Relaxed structures from a DFT study of gaseous ZnEt(OMe); name: ethyl(methoxo)zinc

They can include metastable forms and fragments. An ion may have rearranged or come apart. Learned potentials proposed many of the starting structures.

The neutral form of ZnEt(OMe) (3 C, 8 H, 1 O and 1 Zn atoms, singlet), relaxed in ωB97X-D3(BJ):
13
pbc="F F F"
Zn 0.51 0.519 -0.073
C -2.171 0.221 1.088
C -0.808 0.901 1.292
H -2.642 0.52 0.137
H -2.879 0.479 1.894
H -2.085 -0.878 1.073
H -0.934 1.997 1.338
H -0.381 0.611 2.268
C 2.286 -0.911 -1.809
O 1.732 0.294 -1.344
H 3.04 -0.69 -2.587
H 2.8 -1.484 -1.011
H 1.531 -1.58 -2.267

The cation of ZnEt(OMe) (3 C, 8 H, 1 O and 1 Zn atoms, charge +1, doublet), relaxed in ωB97X-D3(BJ):
13
pbc="F F F"
Zn -0.36 0.043 -0.009
C 1.574 -1.18 1.805
C 0.619 0.01 1.66
H 2.083 -1.124 2.78
H 1.047 -2.146 1.769
H 2.355 -1.187 1.03
H -0.15 0.02 2.449
H 1.15 0.974 1.713
C -1.64 0.989 -2.644
O -1.376 0.038 -1.701
H -1.348 0.56 -3.634
H -2.753 1.026 -2.761
H -1.2 1.979 -2.458

The anion of ZnEt(OMe) (3 C, 8 H, 1 O and 1 Zn atoms, charge -1, doublet), relaxed in ωB97X-D3(BJ):
13
pbc="F F F"
Zn 1.003 0.428 0.58
C -1.976 0.368 0.812
C -0.734 0.936 1.513
H -2.042 0.714 -0.234
H -2.933 0.638 1.307
H -1.938 -0.735 0.76
H -0.792 2.041 1.569
H -0.686 0.587 2.562
C 2.038 -0.997 -1.78
O 0.955 -0.624 -1.004
H 2.262 -0.268 -2.596
H 2.986 -1.112 -1.205
H 1.856 -1.976 -2.283
